Relaxed surfaces of Ca2LaRh (Pnma)

Miller indices refer to the conventional cell with roughly a = 7.7 Å, b = 10.0 Å, c = 6.7 Å. A slab's termination, or an adsorbate's site, needn't be the most stable one. Unless it was free, the lattice is the bulk crystal's, which may come from another functional.

A (010) slab (16 Ca, 8 La and 8 Rh atoms), relaxed in r2SCAN:
32
Lattice="6.6937 0 0 0 7.4942 0 0 0 34.2443" pbc="T T F"
Ca 5.435 2.565 7.95
Ca 4.606 6.312 7.95
La 2.181 3.295 9.455
La 1.166 7.042 9.455
Rh 3.427 1.004 9.75
Rh 6.614 4.751 9.75
Ca 5.526 2.474 11.424
Ca 4.515 6.221 11.424
Ca 2.193 1.264 12.78
Ca 1.154 5.011 12.78
La 5.653 0.447 14.647
Rh 0.036 2.747 14.593
La 4.388 4.194 14.647
Rh 3.31 6.494 14.593
Ca 2.194 1.264 16.382
Ca 1.153 5.011 16.382
Ca 5.541 2.483 17.862
Ca 4.499 6.23 17.862
La 2.306 3.3 19.597
La 1.041 7.047 19.597
Rh 3.383 1 19.652
Rh 6.657 4.747 19.652
Ca 5.54 2.484 21.464
Ca 4.5 6.231 21.464
Ca 2.179 1.273 22.821
Ca 1.168 5.02 22.821
Rh 0.08 2.744 24.494
Rh 3.267 6.491 24.494
La 5.528 0.452 24.79
La 4.513 4.199 24.79
Ca 2.088 1.182 26.294
Ca 1.259 4.929 26.294

A (001) slab (16 Ca, 8 La and 8 Rh atoms), relaxed in r2SCAN:
32
Lattice="7.4942 0 0 0 10.015 0 0 0 29.0968" pbc="T T F"
La 0.356 7.511 8.099
Ca 5.271 0.482 9.09
Ca 5.271 4.526 9.09
Rh 6.215 7.511 9.805
Ca 1.276 0.601 10.101
Ca 1.276 4.407 10.101
La 3.434 7.511 10.518
Rh 6.548 2.504 11.026
Rh 1.131 7.511 11.134
La 4.259 2.504 12.171
Ca 6.282 5.75 12.321
Ca 6.282 9.273 12.321
La 0.504 2.504 13.508
Ca 2.466 5.69 13.491
Ca 2.466 9.332 13.491
Rh 4.725 7.511 14.472
Rh 2.769 2.504 14.625
Ca 5.028 0.683 15.606
Ca 5.028 4.325 15.606
La 6.991 7.511 15.589
Ca 1.212 0.742 16.776
Ca 1.212 4.265 16.776
La 3.235 7.511 16.926
Rh 6.363 2.504 17.963
Rh 0.946 7.511 18.071
La 4.06 2.504 18.579
Ca 6.219 5.608 18.995
Ca 6.219 9.414 18.995
Rh 1.279 2.504 19.292
Ca 2.224 5.489 20.007
Ca 2.224 9.533 20.007
La 7.139 2.504 20.998

A (021) slab (24 Ca, 12 La and 12 Rh atoms), relaxed in r2SCAN:
48
Lattice="7.4942 0 0 0 16.7189 0 0 0 27.1489" pbc="T T F"
Ca 5.146 16.462 7.718
La 1.234 2.086 7.899
Ca 1.295 15.233 8.333
Ca 5.941 12.679 8.66
La 6.977 8.891 9.035
Rh 2.807 0.891 9.123
Rh 4.789 9.995 9.285
Ca 2.448 11.715 9.419
La 3.233 7.868 9.708
Ca 6.472 5.134 9.878
Rh 6.435 15.347 10.084
Ca 2.536 4.24 10.502
Ca 5.201 1.805 10.645
Rh 0.987 7.295 10.721
La 4.054 15.027 11.033
Ca 1.048 0.736 11.396
La 0.331 13.667 11.828
Ca 4.898 10.92 11.994
Ca 1.178 9.941 12.408
Rh 4.762 4.587 12.471
Rh 2.575 12.897 12.518
Ca 6.112 7.414 12.603
Ca 2.396 6.484 13.194
La 7.058 3.764 13.274
La 3.311 2.555 13.875
Ca 6.143 16.554 13.955
Ca 2.365 15.624 14.546
Rh 6.322 10.141 14.631
Rh 1.015 1.732 14.678
Ca 4.925 13.097 14.741
Ca 1.151 12.117 15.155
La 4.078 9.37 15.321
Ca 4.795 5.583 15.753
La 0.307 8.011 16.116
Rh 4.734 15.742 16.428
Ca 1.454 4.514 16.504
Ca 6.283 2.079 16.647
Rh 2.688 7.691 17.065
Ca 2.725 1.185 17.27
La 6.98 15.17 17.441
Ca 6.195 11.323 17.73
Rh 1.042 13.043 17.864
Rh 6.554 5.428 18.026
La 3.23 14.147 18.114
Ca 2.194 10.359 18.489
Ca 5.042 7.804 18.816
La 4.981 4.233 19.25
Ca 1.399 6.576 19.431
